Relaxed structures from a DFT study of an ordered monolayer of the thiol C11H24S (R-SH → RS* + ½ H2, R = undecyl) on bare Ru(0001)

They can include metastable forms, forms that only their symmetry keeps from distorting, and reference structures, such as a clean host or a free molecule. Many lattices were held, and may come from another functional. Learned potentials proposed many of the starting structures, and made any amorphous part.

A slab (11 C, 23 H, 12 Ru and 1 S atoms), relaxed in rev-vdW-DF2 with the first 6 atoms held:
47
Lattice="-4.0455 -2.3357 0 0 -4.6713 0 0 0 42" pbc="T T F"
Ru -2.697 -3.114 1
Ru 0 -3.114 1
Ru -1.349 -0.779 1
Ru -1.349 -3.893 3.126
Ru -2.697 -1.557 3.126
Ru 0 -1.557 3.126
Ru -2.691 -3.111 5.249
Ru -4.043 -5.444 5.269
Ru -1.343 -0.78 5.27
Ru -1.354 -3.889 7.339
Ru -2.695 -1.565 7.339
Ru -0.003 -1.561 7.348
S -2.553 -3.034 9.137
H -0.717 -3.019 10.7
C -1.719 -2.56 10.746
H -1.605 -1.464 10.699
H -2.655 -4.111 11.923
H -3.532 -2.573 11.918
C -2.516 -3.013 11.957
H -0.806 -3.035 13.29
C -1.832 -2.617 13.269
H -1.708 -1.516 13.299
H -2.713 -4.177 14.486
C -2.591 -3.075 14.514
H -3.618 -2.658 14.496
H -0.871 -3.089 15.827
C -1.899 -2.673 15.815
H -1.775 -1.571 15.838
H -2.764 -4.225 17.052
C -2.639 -3.124 17.073
H -3.666 -2.705 17.068
H -0.903 -3.135 18.366
C -1.931 -2.718 18.365
H -1.807 -1.616 18.384
H -2.769 -4.273 19.614
C -2.662 -3.17 19.628
H -3.695 -2.768 19.62
H -0.928 -3.143 20.926
C -1.963 -2.748 20.92
H -1.863 -1.644 20.941
H -2.782 -4.318 22.157
C -2.691 -3.216 22.181
H -3.727 -2.829 22.168
H -0.962 -3.167 23.514
C -1.995 -2.784 23.472
H -1.943 -1.684 23.546
H -2.527 -3.154 24.362

A slab (11 C, 23 H, 12 Ru and 1 S atoms), relaxed in rev-vdW-DF2 with the first 6 atoms held:
47
Lattice="-4.0455 -2.3357 0 0 -4.6713 0 0 0 42" pbc="T T F"
Ru -2.697 -3.114 1
Ru 0 -3.114 1
Ru -1.349 -0.779 1
Ru -1.349 -3.893 3.126
Ru -2.697 -1.557 3.126
Ru 0 -1.557 3.126
Ru -1.347 -0.778 5.247
Ru -4.043 -5.449 5.268
Ru -2.698 -3.113 5.267
Ru -1.348 -3.912 7.327
Ru -4.038 -3.896 7.351
Ru -2.702 -1.561 7.352
S -1.349 -5.421 9.095
H -2.275 -3.952 10.732
H -0.484 -3.93 10.749
C -1.372 -4.586 10.756
H -2.25 -1.551 11.863
H -0.478 -1.535 11.874
C -1.37 -0.882 11.929
C -1.384 -4.803 13.265
H -2.276 -4.146 13.305
H -0.509 -4.124 13.31
H -2.255 -1.722 14.454
H -0.486 -1.708 14.45
C -1.376 -1.048 14.489
C -1.376 -4.945 15.807
H -2.254 -4.269 15.836
H -0.488 -4.281 15.838
H -0.518 -1.858 17.01
H -2.285 -1.807 17.036
C -1.382 -1.164 17.048
C -1.338 -5.042 18.354
H -0.429 -4.408 18.363
H -2.194 -4.338 18.386
H -0.513 -1.965 19.566
H -2.277 -1.862 19.612
C -1.355 -1.246 19.607
C -1.275 -5.115 20.906
H -0.339 -4.521 20.91
H -2.1 -4.375 20.934
H -0.523 -2.067 22.122
H -2.278 -1.885 22.159
C -1.332 -1.312 22.163
C -1.223 -5.178 23.457
H -0.252 -4.658 23.522
H -2.013 -4.41 23.516
H -1.316 -1.152 24.345

A slab (11 C, 23 H, 12 Ru and 1 S atoms), relaxed in rev-vdW-DF2 with the first 6 atoms held:
47
Lattice="-4.0455 -2.3357 0 0 -4.6713 0 0 0 42" pbc="T T F"
Ru -2.697 -3.114 1
Ru 0 -3.114 1
Ru -1.349 -0.779 1
Ru -1.349 -3.893 3.126
Ru -2.697 -1.557 3.126
Ru 0 -1.557 3.126
Ru -4.037 -5.449 5.257
Ru -1.342 -5.445 5.257
Ru -2.693 -3.113 5.274
Ru -4.022 -3.88 7.342
Ru -2.666 -1.564 7.348
Ru -1.338 -3.863 7.351
S -1.499 -2.419 9.186
H -2.535 -4.049 10.645
H -3.431 -2.498 10.642
C -2.43 -2.955 10.722
H -0.669 -2.957 11.971
C -1.687 -2.521 11.975
H -1.55 -1.422 11.961
H -2.554 -4.031 13.27
C -2.417 -2.931 13.258
H -3.438 -2.5 13.255
H -0.662 -2.927 14.525
C -1.682 -2.493 14.525
H -1.542 -1.394 14.504
H -2.534 -3.988 15.841
C -2.401 -2.888 15.814
H -3.425 -2.462 15.81
H -1.531 -1.334 17.046
H -0.647 -2.863 17.084
C -1.669 -2.434 17.077
H -2.521 -3.917 18.403
C -2.39 -2.817 18.368
H -3.414 -2.393 18.357
H -0.636 -2.767 19.638
C -1.665 -2.353 19.631
H -1.544 -1.251 19.602
H -2.503 -3.852 20.947
C -2.38 -2.751 20.921
H -3.408 -2.336 20.915
H -0.627 -2.699 22.186
C -1.657 -2.292 22.187
H -1.544 -1.192 22.162
H -2.462 -3.805 23.539
C -2.375 -2.708 23.471
H -3.397 -2.294 23.505
H -1.842 -2.357 24.368

A slab (22 C, 46 H, 28 Ru and 2 S atoms), relaxed in rev-vdW-DF2 with the first 14 atoms held:
98
Lattice="-9.4395 2.3357 0 0 -4.6713 0 0 0 42" pbc="T T F"
Ru -5.394 -3.114 1
Ru -2.697 -3.114 1
Ru 0 -3.114 1
Ru -6.742 -0.779 1
Ru -4.045 -0.779 1
Ru -1.349 -0.779 1
Ru -8.091 1.557 1
Ru -1.349 -3.893 3.126
Ru -8.091 -1.557 3.126
Ru -5.394 -1.557 3.126
Ru -2.697 -1.557 3.126
Ru 0 -1.557 3.126
Ru -6.742 0.779 3.126
Ru -4.045 0.779 3.126
Ru -2.694 -3.115 5.245
Ru -6.745 -0.786 5.248
Ru -5.394 -3.118 5.282
Ru -0.002 -3.121 5.273
Ru -4.042 -0.781 5.26
Ru -1.343 -0.776 5.274
Ru -8.088 1.554 5.278
Ru -5.397 -1.562 7.344
Ru -2.697 -1.559 7.337
Ru -9.437 0.81 7.319
Ru -4.039 0.768 7.349
Ru -1.299 -3.924 7.384
Ru -8.112 -1.578 7.363
Ru -6.749 0.784 7.357
S -2.702 -3.088 9.055
S -6.745 -0.883 9.108
H -8.137 -2.193 10.559
H -1.621 -0.884 10.644
C -7.168 -1.704 10.743
C -2.829 -2.654 10.85
H -6.396 -2.479 10.878
H -3.798 -2.132 10.94
H -0.717 -2.323 11.128
C -1.666 -1.779 11.294
H -2.876 -3.606 11.406
H -7.838 0.158 11.583
H -5.313 0.279 11.621
C -7.229 -0.714 11.89
C -5.877 -0.239 12.422
H -0.634 -4.226 12.621
H -7.782 -1.191 12.721
H -5.27 -1.121 12.707
C -1.798 -1.373 12.766
H -2.768 -0.86 12.919
H -9.137 1.361 13.1
C -0.668 -0.465 13.251
H -6.613 1.579 13.333
H -1.832 -2.28 13.4
H -4.1 -3.06 13.63
C -6.057 0.671 13.638
C -4.766 1.086 14.341
H -6.708 0.157 14.371
H -9.081 -0.587 14.613
C -0.809 -0.07 14.723
H -4.216 0.181 14.665
H -1.779 -4.229 14.875
H -8.148 -2.019 15.073
H -5.562 -1.777 15.223
C -9.119 -1.508 15.228
H -0.85 -0.986 15.344
C -5.033 -2.692 15.555
H -3.074 -1.772 15.658
H -5.733 -3.212 16.237
C -3.779 -2.296 16.332
H -8.07 0.685 16.564
H -3.253 -3.211 16.671
C -9.251 -1.121 16.701
H -0.777 -2.938 16.862
H -7.145 -0.752 17.016
H -4.603 -0.494 17.199
C -8.107 -0.231 17.186
H -9.291 -2.038 17.321
C -4.083 -1.409 17.541
H -2.141 -0.463 17.701
H -4.799 -1.933 18.204
C -2.848 -1.016 18.35
H -7.026 -2.71 18.505
H -2.313 -1.932 18.671
C -8.211 0.164 18.659
H -9.167 0.695 18.834
H -6.098 0.515 18.915
C -7.047 1.042 19.121
H -8.251 -0.749 19.284
H -3.704 0.748 19.261
C -3.175 -0.169 19.581
H -1.222 -3.889 19.781
H -3.888 -0.723 20.222
C -1.937 0.208 20.394
C -7.114 1.414 20.601
H -1.413 -0.692 20.759
H -8.044 1.96 20.834
H -6.267 -2.617 20.897
H -7.09 0.513 21.236
H -2.197 -3.848 21.27

A slab (22 C, 46 H, 28 Ru and 2 S atoms), relaxed in rev-vdW-DF2 with the first 14 atoms held:
98
Lattice="-9.4395 2.3357 0 0 -4.6713 0 0 0 42" pbc="T T F"
Ru -5.394 -3.114 1
Ru -2.697 -3.114 1
Ru 0 -3.114 1
Ru -6.742 -0.779 1
Ru -4.045 -0.779 1
Ru -1.349 -0.779 1
Ru -8.091 1.557 1
Ru -1.349 -3.893 3.126
Ru -8.091 -1.557 3.126
Ru -5.394 -1.557 3.126
Ru -2.697 -1.557 3.126
Ru 0 -1.557 3.126
Ru -6.742 0.779 3.126
Ru -4.045 0.779 3.126
Ru -5.385 -3.117 5.267
Ru -2.691 -3.125 5.259
Ru -9.437 -0.763 5.254
Ru -6.743 -0.79 5.261
Ru -4.056 -0.787 5.272
Ru -1.345 -0.779 5.273
Ru -8.095 1.56 5.271
Ru -5.38 -1.544 7.323
Ru -9.434 0.745 7.33
Ru -4.058 0.788 7.322
Ru -1.358 -3.903 7.364
Ru -8.097 -1.592 7.375
Ru -2.723 -1.536 7.375
Ru -6.739 0.793 7.363
S -7.205 -2.64 9.316
S -2.159 -0.307 9.295
H -4.171 -3.487 9.551
H -9.187 0.622 9.714
C -3.482 0.62 10.224
C -8.386 1.043 10.362
H -4.964 -0.912 10.542
H -7.795 0.183 10.725
H -2.914 -3.282 10.78
H -0.113 -4.302 11.07
C -4.269 -0.297 11.145
C -8.984 1.857 11.495
H -3.579 -1.001 11.649
H -1.197 -1.85 11.713
H -5.681 1.252 11.701
H -8.175 -2.382 12.113
C -5.038 0.502 12.201
C -0.461 -1.341 12.367
H -6.648 -0.905 12.515
H -4.316 -3.592 12.812
H -9.308 0.192 12.846
H -1.813 0.245 12.953
C -5.885 -0.378 13.12
C -1.204 -0.543 13.437
H -5.25 -1.171 13.56
H -2.837 -1.942 13.691
H -7.182 1.216 13.806
H -0.47 -0.009 14.073
C -6.57 0.404 14.241
C -2.095 -1.414 14.323
H -8.211 -0.975 14.521
H -1.481 -2.207 14.792
H -3.434 0.17 14.949
H -5.798 0.907 14.858
C -7.447 -0.465 15.141
C -2.822 -0.628 15.413
H -6.835 -1.273 15.587
H -4.478 -1.998 15.68
H -8.749 1.132 15.805
H -2.075 -0.108 16.044
C -3.708 -1.5 16.303
C -8.144 0.319 16.253
H -0.372 -3.367 16.511
H -3.099 -2.315 16.739
H -7.381 0.822 16.879
H -4.994 0.1 16.99
C -9.037 -0.548 17.139
C -4.389 -0.718 17.426
H -8.439 -1.375 17.567
H -6.055 -2.069 17.719
H -0.853 -1.265 17.84
H -3.614 -0.223 18.043
C -0.278 -2.109 18.268
C -5.272 -1.577 18.33
H -1.982 -3.417 18.473
H -4.669 -2.396 18.766
H -8.944 0.683 18.917
H -6.523 0.048 19.012
C -1.207 -2.971 19.124
H -0.636 -3.821 19.541
C -5.937 -0.779 19.453
H -7.645 -2.1 19.759
H -2.47 -1.353 19.867
H -5.151 -0.299 20.067
C -1.875 -2.195 20.258
C -6.837 -1.631 20.346
H -2.547 -2.837 20.849
H -6.267 -2.441 20.83
H -1.123 -1.776 20.947
H -7.308 -1.03 21.14

A slab (22 C, 46 H, 28 Ru and 2 S atoms), relaxed in rev-vdW-DF2 with the first 14 atoms held:
98
Lattice="-9.4395 2.3357 0 0 -4.6713 0 0 0 42" pbc="T T F"
Ru -5.394 -3.114 1
Ru -2.697 -3.114 1
Ru 0 -3.114 1
Ru -6.742 -0.779 1
Ru -4.045 -0.779 1
Ru -1.349 -0.779 1
Ru -8.091 1.557 1
Ru -1.349 -3.893 3.126
Ru -8.091 -1.557 3.126
Ru -5.394 -1.557 3.126
Ru -2.697 -1.557 3.126
Ru 0 -1.557 3.126
Ru -6.742 0.779 3.126
Ru -4.045 0.779 3.126
Ru -1.349 -0.785 5.247
Ru -5.395 -3.114 5.27
Ru -2.701 -3.111 5.285
Ru -9.434 -0.783 5.285
Ru -6.741 -0.784 5.258
Ru -4.049 -0.776 5.258
Ru -8.091 1.547 5.265
Ru -8.083 -1.516 7.323
Ru -4.07 0.771 7.325
Ru -1.354 -3.895 7.362
Ru -5.402 -1.561 7.362
Ru -2.728 -1.583 7.36
Ru -9.424 0.751 7.356
Ru -6.739 0.797 7.373
S -1.34 -0.888 9.077
S -6.4 -2.533 9.287
H -4.245 -3.581 9.749
C -4.993 -3.056 10.383
H -0.093 -3.241 10.451
H -4.526 -2.119 10.734
C -1.272 -1.475 10.848
H -2.232 -1.995 11.003
H -8.582 0.486 10.98
H -5.933 -0.17 11.137
C -0.093 -2.387 11.153
H -1.254 -0.564 11.467
C -5.438 0.736 11.537
H -3.486 -0.146 11.747
H -6.19 1.269 12.15
H -8.458 -2.348 12.371
C -4.23 0.352 12.395
C -0.193 -2.875 12.605
H -1.166 -3.387 12.748
H -3.738 -3.399 12.767
H -7.535 -0.961 12.949
C -8.509 -1.476 13.05
H -5.061 -1.47 13.216
H -0.219 -2.001 13.285
C -4.555 -0.555 13.58
H -2.591 -1.452 13.706
H -5.281 -0.05 14.246
C -3.31 -0.943 14.377
H -7.546 0.9 14.359
C -8.698 -1.943 14.496
H -0.24 -0.115 14.591
H -2.799 -0.025 14.727
H -6.617 -2.372 14.909
C -7.6 1.797 15.006
H -4.124 -2.759 15.225
H -8.757 -1.057 15.158
C -3.608 -1.843 15.574
H -1.647 -2.753 15.692
H -4.322 -1.332 16.248
H -6.648 -0.463 16.348
C -2.36 -2.235 16.363
C -7.802 1.364 16.46
H -8.78 0.855 16.561
H -1.84 -1.318 16.706
H -5.716 0.951 16.85
C -6.694 0.447 16.978
H -7.861 -2.408 17.103
H -3.183 0.632 17.224
C -2.665 -3.123 17.569
H -0.717 -4.057 17.713
H -3.381 -2.603 18.234
H -5.693 -1.774 18.338
C -1.424 -3.514 18.37
C -6.86 0.041 18.443
H -7.828 -0.478 18.577
H -0.894 -2.597 18.693
H -4.762 -0.339 18.777
C -5.726 -0.852 18.948
H -6.913 0.951 19.071
H -2.264 -0.618 19.274
C -1.738 0.3 19.597
H -9.209 1.711 19.765
H -2.449 -3.828 20.248
C -5.852 -1.215 20.427
C -0.488 -0.073 20.394
H -6.794 -1.752 20.628
H -5.021 -1.86 20.758
H -9.416 -1.507 20.77
H -5.846 -0.311 21.057
H -0.731 -0.708 21.261

A slab (11 C, 23 H, 16 Ru and 1 S atoms), relaxed in rev-vdW-DF2 with the first 8 atoms held:
51
Lattice="-5.394 0 0 0 -4.6713 0 0 0 42" pbc="T T F"
Ru -2.697 -3.114 1
Ru 0 -3.114 1
Ru -4.045 -0.779 1
Ru -1.349 -0.779 1
Ru -4.045 -3.893 3.126
Ru -1.349 -3.893 3.126
Ru -2.697 -1.557 3.126
Ru 0 -1.557 3.126
Ru -0.001 -3.116 5.24
Ru -2.697 -3.118 5.282
Ru -4.043 -0.775 5.267
Ru -1.352 -0.777 5.266
Ru 0 -1.567 7.329
Ru -2.697 -1.528 7.318
Ru -4.019 -3.92 7.372
Ru -1.376 -3.92 7.372
S -0.012 -3.086 9.066
H -1.806 -1.193 10.309
C -0.118 -2.441 10.802
H -4.735 -1.661 10.848
H -2.237 -2.713 11.122
C -1.5 -1.887 11.118
H -5.232 -3.273 11.47
H -3.314 -0.037 12.073
H -0.799 -0.296 12.402
C -1.5 -1.151 12.462
C -2.876 -0.643 12.892
H -3.558 -1.504 13.035
H -1.095 -1.814 13.252
H -4.698 -3.444 13.871
H -2.175 -3.603 14.012
C -2.824 -4.484 14.175
C -4.193 -4.022 14.671
H -4.835 -0.234 14.856
H -2.329 -0.405 14.971
H -0.61 -2.144 15.641
H -3.488 -2.281 15.747
C -4.122 -3.169 15.937
C -0.099 -2.719 16.439
H -0.733 -3.609 16.619
H -3.607 -3.74 16.736
H -1.927 -0.857 17.389
H -4.813 -0.977 17.536
C -0.048 -1.872 17.711
C -1.433 -1.436 18.193
H -2.062 -2.332 18.347
H -4.935 -2.443 18.514
H -0.782 -4.372 19.347
C -1.395 -0.608 19.476
H -2.405 -0.29 19.783
H -0.96 -1.187 20.306

A slab (11 C, 23 H, 16 Ru and 1 S atoms), relaxed in rev-vdW-DF2 with the first 8 atoms held:
51
Lattice="2.697 4.6713 0 -2.697 4.6713 0 0 0 42" pbc="T T F"
Ru 0 1.557 1
Ru -1.348 3.893 1
Ru 1.348 3.893 1
Ru 0 6.228 1
Ru 0 3.114 3.126
Ru -1.349 5.45 3.126
Ru 1.348 5.45 3.126
Ru 0 7.786 3.126
Ru 0.001 1.555 5.274
Ru -1.349 3.893 5.287
Ru 1.353 3.895 5.27
Ru 0.005 6.226 5.256
Ru 0.006 3.113 7.306
Ru -1.374 5.434 7.363
Ru 1.361 5.445 7.353
Ru -0.001 7.813 7.365
S 0.022 6.222 9.069
H -0.257 2.356 10.387
H 1.001 4.935 10.816
C 0.613 5.966 10.812
C -1.012 2.303 11.197
H -1.46 3.313 11.277
H -0.274 6.023 11.464
H 1.394 3.182 12.234
H 0.182 0.931 12.359
C -0.334 1.9 12.511
C 0.67 2.929 13.034
H 0.142 3.874 13.271
H 1.598 6.384 13.289
H -0.722 6.179 14.008
H 0.418 8.451 14.034
C -1.268 7.11 14.266
C -0.281 8.13 14.832
H 0.707 2.15 15.054
H 1.866 4.373 15.135
H 1.092 6.704 15.702
H -0.547 4.336 15.822
C 0.52 7.599 16.021
C -1.217 3.956 16.618
H -0.176 7.244 16.805
H -1.795 4.834 16.968
H 0.224 2.552 17.42
H 1.218 4.867 17.564
C -0.371 3.418 17.773
C 0.567 4.47 18.366
H -1.034 3.026 18.568
H -0.036 5.329 18.719
H -0.656 7.759 19.185
C 1.426 3.942 19.513
H 2.108 4.716 19.9
H 0.8 3.595 20.352

A slab (11 C, 23 H, 16 Ru and 1 S atoms), relaxed in rev-vdW-DF2 with the first 8 atoms held:
51
Lattice="-5.394 0 0 0 -4.6713 0 0 0 42" pbc="T T F"
Ru -2.697 -3.114 1
Ru 0 -3.114 1
Ru -4.045 -0.779 1
Ru -1.349 -0.779 1
Ru -4.045 -3.893 3.126
Ru -1.349 -3.893 3.126
Ru -2.697 -1.557 3.126
Ru 0 -1.557 3.126
Ru -5.392 -3.121 5.262
Ru -2.702 -3.128 5.252
Ru -4.045 -0.781 5.267
Ru -1.355 -0.78 5.255
Ru -4.057 -3.886 7.311
Ru -5.383 -1.576 7.32
Ru -1.355 -3.93 7.368
Ru -2.683 -1.557 7.376
H -5.259 -1.709 9.336
S -2.026 -0.41 9.339
C -0.481 -1.118 10.083
H -5.248 -0.255 10.364
H -1.351 -2.905 10.932
H -4.224 -3.083 10.974
C -0.717 -2.058 11.255
C -4.762 -2.556 11.787
H -4.128 -1.684 12.038
H -1.275 -1.527 12.051
H -2.98 -4.474 12.675
H -0.106 -4.343 12.773
C -4.866 -3.468 13.008
C -3.496 -3.939 13.498
H -2.865 -3.057 13.722
H -5.387 -2.933 13.826
H -1.665 -1.163 14.429
H -4.186 -1.054 14.512
C -3.564 -0.166 14.733
C -2.192 -0.615 15.236
H -1.568 -4.396 15.448
H -4.092 -4.299 15.545
H -0.367 -2.506 16.21
H -2.883 -2.386 16.272
C -2.262 -1.494 16.484
C -0.893 -1.935 17.001
H -0.268 -1.042 17.192
H -2.794 -0.944 17.286
H -4.432 -3.778 18.026
H -1.582 -3.68 18.077
C -0.965 -2.783 18.272
C -4.983 -3.202 18.789
H -4.369 -2.322 19.04
H -1.498 -2.213 19.056
H -5.06 -3.829 19.691
